Relaxed structures from a DFT study of B on Si's site next to interstitial C in SiC (P63mc); 4H polytype

They can include metastable forms, forms that only their symmetry keeps from distorting, and reference structures, such as a clean host or a free molecule. Many lattices were held, and may come from another functional. Learned potentials proposed many of the starting structures, and made any amorphous part.

A supercell with the defect (1 B, 49 C and 47 Si atoms, charge +1), relaxed in r2SCAN:
97
Lattice="9.2337 5.3311 0 -9.2337 5.3311 0 0 5.3311 10.0772" pbc="T T T"
Si 0 0.014 0.017
Si 1.537 2.656 0.017
Si 0.011 5.323 0.009
Si 3.082 5.326 0.003
Si -1.532 7.996 -0.001
Si 1.549 7.996 0.012
C -1.562 2.675 1.889
C 1.516 2.66 1.925
C -6.174 5.343 1.888
C -0.009 5.332 1.897
C 3.065 5.331 1.893
C 6.149 5.33 1.877
C -3.111 5.351 1.863
C -4.626 8.01 1.876
C -1.548 8.007 1.889
C 1.522 8.004 1.896
C 4.586 8.01 1.864
C -0.011 10.686 1.925
Si 1.53 4.439 2.531
Si -4.641 4.454 2.502
Si -1.578 4.47 2.464
Si 4.61 4.452 2.516
Si -6.161 7.116 2.521
Si -3.093 7.126 2.508
Si -0.014 7.109 2.522
Si 3.057 7.11 2.512
Si 6.111 7.119 2.46
Si -1.544 9.783 2.527
Si 1.529 9.78 2.526
Si -0.039 1.8 2.576
C -1.657 4.461 4.343
C 6.078 7.194 4.34
C 1.525 4.422 4.426
C -6.14 7.115 4.418
C -3.094 7.142 4.402
C -0.028 7.08 4.417
C 3.039 7.103 4.405
C -4.607 9.809 4.413
C -1.53 9.793 4.424
C 1.54 9.758 4.42
C 4.581 9.793 4.398
B 7.168 8.297 4.619
C 0.021 12.426 4.61
Si -0.039 5.286 5.032
Si 3.07 5.337 5.039
Si -3.136 5.379 5.014
Si -4.607 8.029 5.04
Si -1.548 7.999 5.041
Si 1.516 7.971 5.042
Si 4.546 8.022 5.013
Si -3.06 10.716 5.031
Si 3.068 10.668 5.042
Si -7.617 8.007 5.101
Si 0.029 10.59 5.1
C 8.207 7.701 5.443
C -0.002 5.301 6.925
C -4.591 7.996 6.926
C -1.525 7.987 6.928
C 1.552 7.973 6.928
C 4.63 7.989 6.898
C -6.144 10.655 6.925
C -3.053 10.678 6.923
C 3.09 10.653 6.928
C 6.171 10.653 6.898
C -1.362 13.228 6.87
C 0.037 10.612 6.965
C 1.597 13.32 6.966
Si 6.192 8.864 7.484
Si -4.608 11.552 7.547
Si -1.532 6.208 7.552
Si 1.546 6.205 7.558
Si 0.022 8.846 7.581
Si -6.115 8.889 7.576
Si -3.06 8.884 7.552
Si 3.088 8.876 7.559
Si -1.489 11.474 7.597
Si 1.568 11.535 7.583
Si 4.63 11.542 7.554
Si 0.091 14.215 7.603
C -1.537 6.218 9.448
C -3.074 8.888 9.447
C 6.181 8.87 9.4
C 4.62 11.546 9.447
C -4.622 11.555 9.438
C 1.535 6.218 9.455
C -6.152 8.891 9.458
C 0.006 8.876 9.468
C 3.076 8.881 9.457
C -1.531 11.545 9.467
C 1.544 11.55 9.468
C 0.01 14.222 9.476
Si -4.619 7.999 10.06
Si -1.537 7.993 10.07
Si 4.624 7.997 10.056
Si -6.158 10.667 10.075
Si -3.091 10.666 10.062
Si 6.163 10.652 10.053

A supercell with the defect (1 B, 49 C and 47 Si atoms, charge +1), relaxed in HSE06:
97
Lattice="9.2337 5.3311 0 -9.2337 5.3311 0 0 5.3311 10.0772" pbc="T T T"
Si 0 0.015 0.018
Si 1.537 2.656 0.017
Si 0.011 5.323 0.009
Si 3.083 5.326 0.003
Si -1.532 7.996 -0.001
Si 1.549 7.996 0.011
C -1.562 2.675 1.89
C 1.515 2.66 1.926
C -6.174 5.343 1.888
C -0.009 5.332 1.898
C 3.065 5.331 1.893
C 6.149 5.33 1.877
C -3.111 5.351 1.863
C -4.626 8.01 1.876
C -1.548 8.007 1.889
C 1.522 8.004 1.896
C 4.585 8.01 1.863
C -0.011 10.687 1.926
Si 1.53 4.439 2.531
Si -4.641 4.454 2.501
Si -1.58 4.47 2.464
Si 4.609 4.452 2.516
Si -6.161 7.116 2.521
Si -3.093 7.126 2.508
Si -0.015 7.109 2.523
Si 3.057 7.11 2.512
Si 6.11 7.12 2.46
Si -1.544 9.783 2.527
Si 1.529 9.78 2.526
Si -0.04 1.801 2.579
C -1.656 4.459 4.345
C 6.08 7.194 4.342
C 1.525 4.422 4.426
C -6.14 7.114 4.418
C -3.094 7.142 4.402
C -0.028 7.08 4.418
C 3.038 7.103 4.405
C -4.607 9.809 4.414
C -1.53 9.793 4.424
C 1.54 9.758 4.42
C 4.582 9.792 4.398
B 7.167 8.297 4.618
C 0.018 12.428 4.61
Si -0.04 5.286 5.032
Si 3.07 5.336 5.039
Si -3.136 5.379 5.013
Si -4.607 8.029 5.039
Si -1.548 7.999 5.041
Si 1.515 7.971 5.041
Si 4.546 8.022 5.012
Si -3.061 10.717 5.03
Si 3.068 10.668 5.042
Si -7.617 8.007 5.101
Si 0.029 10.589 5.1
C 8.209 7.7 5.445
C -0.001 5.301 6.926
C -4.591 7.995 6.926
C -1.525 7.987 6.928
C 1.552 7.973 6.928
C 4.631 7.989 6.897
C -6.144 10.655 6.925
C -3.053 10.678 6.924
C 3.091 10.652 6.928
C 6.171 10.653 6.897
C -1.362 13.229 6.866
C 0.038 10.612 6.966
C 1.598 13.319 6.966
Si 6.194 8.863 7.481
Si -4.608 11.552 7.547
Si -1.532 6.208 7.553
Si 1.546 6.205 7.558
Si 0.022 8.846 7.581
Si -6.115 8.889 7.576
Si -3.06 8.884 7.552
Si 3.089 8.875 7.559
Si -1.488 11.474 7.597
Si 1.569 11.534 7.583
Si 4.631 11.541 7.554
Si 0.092 14.216 7.603
C -1.537 6.218 9.448
C -3.074 8.889 9.447
C 6.182 8.87 9.398
C 4.621 11.546 9.447
C -4.622 11.556 9.438
C 1.535 6.218 9.456
C -6.152 8.891 9.458
C 0.006 8.876 9.469
C 3.076 8.881 9.457
C -1.531 11.546 9.467
C 1.544 11.55 9.468
C 0.009 14.223 9.476
Si -4.619 7.999 10.06
Si -1.537 7.993 10.07
Si 4.624 7.998 10.055
Si -6.158 10.667 10.074
Si -3.091 10.666 10.061
Si 6.163 10.652 10.052

A supercell with the defect (1 B, 49 C and 47 Si atoms, charge +1), relaxed in PBEsol:
97
Lattice="9.2337 5.3311 0 -9.2337 5.3311 0 0 5.3311 10.0772" pbc="T T T"
Si 0 0.016 0.02
Si 1.537 2.655 0.019
Si 0.011 5.322 0.009
Si 3.083 5.326 0.003
Si -1.532 7.996 0.001
Si 1.549 7.996 0.012
C -1.562 2.675 1.89
C 1.515 2.659 1.927
C -6.174 5.343 1.888
C -0.009 5.331 1.899
C 3.065 5.331 1.893
C 6.149 5.329 1.876
C -3.112 5.351 1.864
C -4.626 8.011 1.875
C -1.548 8.007 1.89
C 1.521 8.004 1.897
C 4.584 8.01 1.864
C -0.011 10.688 1.927
Si 1.53 4.438 2.531
Si -4.641 4.453 2.502
Si -1.579 4.469 2.464
Si 4.61 4.452 2.516
Si -6.16 7.116 2.521
Si -3.093 7.126 2.509
Si -0.015 7.109 2.524
Si 3.057 7.109 2.512
Si 6.111 7.119 2.459
Si -1.544 9.782 2.527
Si 1.529 9.781 2.526
Si -0.04 1.801 2.585
C -1.655 4.46 4.346
C 6.081 7.192 4.343
C 1.525 4.421 4.425
C -6.138 7.114 4.417
C -3.094 7.145 4.402
C -0.028 7.078 4.418
C 3.037 7.102 4.404
C -4.606 9.811 4.413
C -1.529 9.793 4.423
C 1.541 9.757 4.419
C 4.583 9.792 4.397
B 7.16 8.302 4.616
C 0.017 12.429 4.608
Si -0.041 5.284 5.032
Si 3.069 5.336 5.039
Si -3.136 5.381 5.015
Si -4.607 8.031 5.04
Si -1.547 8 5.041
Si 1.514 7.971 5.042
Si 4.545 8.022 5.014
Si -3.059 10.719 5.03
Si 3.068 10.668 5.042
Si -7.616 8.006 5.1
Si 0.03 10.59 5.099
C 8.208 7.7 5.442
C -0.003 5.301 6.925
C -4.591 7.995 6.926
C -1.525 7.988 6.928
C 1.553 7.972 6.928
C 4.631 7.989 6.898
C -6.145 10.654 6.924
C -3.054 10.679 6.923
C 3.091 10.652 6.928
C 6.172 10.653 6.898
C -1.364 13.23 6.862
C 0.038 10.613 6.965
C 1.596 13.318 6.966
Si 6.198 8.86 7.477
Si -4.609 11.552 7.547
Si -1.532 6.209 7.553
Si 1.545 6.204 7.558
Si 0.022 8.846 7.581
Si -6.115 8.889 7.576
Si -3.059 8.886 7.552
Si 3.089 8.875 7.559
Si -1.49 11.475 7.598
Si 1.568 11.535 7.583
Si 4.631 11.541 7.554
Si 0.09 14.216 7.605
C -1.537 6.218 9.448
C -3.074 8.888 9.447
C 6.182 8.87 9.396
C 4.62 11.546 9.447
C -4.623 11.555 9.437
C 1.535 6.218 9.455
C -6.152 8.891 9.458
C 0.006 8.876 9.469
C 3.076 8.881 9.457
C -1.531 11.546 9.469
C 1.544 11.55 9.469
C 0.009 14.223 9.478
Si -4.618 7.999 10.059
Si -1.536 7.993 10.071
Si 4.626 7.998 10.054
Si -6.158 10.667 10.075
Si -3.091 10.666 10.061
Si 6.163 10.651 10.051

A supercell with the defect (1 B, 49 C and 47 Si atoms, charge +1), relaxed in RPBE:
97
Lattice="9.2337 5.3311 0 -9.2337 5.3311 0 0 5.3311 10.0772" pbc="T T T"
Si 0 0.016 0.02
Si 1.537 2.655 0.019
Si 0.011 5.322 0.009
Si 3.083 5.326 0.003
Si -1.532 7.996 0.001
Si 1.549 7.996 0.012
C -1.561 2.674 1.891
C 1.515 2.659 1.927
C -6.174 5.343 1.888
C -0.008 5.332 1.898
C 3.065 5.331 1.893
C 6.149 5.329 1.876
C -3.112 5.351 1.863
C -4.626 8.011 1.875
C -1.548 8.007 1.89
C 1.522 8.004 1.897
C 4.584 8.01 1.863
C -0.011 10.688 1.927
Si 1.53 4.438 2.531
Si -4.641 4.453 2.502
Si -1.579 4.47 2.463
Si 4.61 4.452 2.516
Si -6.16 7.116 2.521
Si -3.093 7.126 2.509
Si -0.015 7.109 2.524
Si 3.057 7.109 2.512
Si 6.111 7.119 2.458
Si -1.544 9.783 2.527
Si 1.529 9.781 2.526
Si -0.04 1.8 2.584
C -1.655 4.463 4.345
C 6.078 7.191 4.341
C 1.525 4.422 4.425
C -6.138 7.114 4.416
C -3.094 7.145 4.402
C -0.028 7.079 4.418
C 3.037 7.102 4.404
C -4.607 9.811 4.413
C -1.53 9.794 4.423
C 1.541 9.757 4.419
C 4.582 9.792 4.397
B 7.16 8.301 4.614
C 0.02 12.427 4.605
Si -0.041 5.285 5.032
Si 3.069 5.335 5.039
Si -3.137 5.381 5.014
Si -4.607 8.031 5.04
Si -1.547 8.001 5.041
Si 1.514 7.971 5.042
Si 4.544 8.022 5.014
Si -3.06 10.718 5.03
Si 3.068 10.668 5.042
Si -7.616 8.006 5.099
Si 0.03 10.589 5.099
C 8.207 7.701 5.442
C -0.002 5.301 6.925
C -4.591 7.995 6.927
C -1.525 7.988 6.928
C 1.553 7.972 6.928
C 4.631 7.989 6.898
C -6.145 10.655 6.924
C -3.054 10.679 6.923
C 3.091 10.652 6.929
C 6.172 10.653 6.898
C -1.366 13.231 6.869
C 0.038 10.613 6.966
C 1.597 13.318 6.966
Si 6.198 8.86 7.48
Si -4.609 11.552 7.547
Si -1.532 6.209 7.553
Si 1.546 6.204 7.558
Si 0.022 8.846 7.582
Si -6.115 8.889 7.576
Si -3.059 8.886 7.552
Si 3.089 8.875 7.559
Si -1.49 11.475 7.599
Si 1.568 11.534 7.583
Si 4.631 11.541 7.554
Si 0.091 14.216 7.606
C -1.536 6.218 9.448
C -3.074 8.888 9.447
C 6.182 8.87 9.396
C 4.621 11.546 9.447
C -4.623 11.555 9.437
C 1.535 6.218 9.455
C -6.152 8.891 9.458
C 0.006 8.876 9.469
C 3.076 8.881 9.457
C -1.531 11.546 9.469
C 1.544 11.55 9.469
C 0.009 14.223 9.479
Si -4.618 7.999 10.059
Si -1.536 7.993 10.071
Si 4.625 7.998 10.054
Si -6.158 10.667 10.074
Si -3.091 10.666 10.061
Si 6.163 10.651 10.051
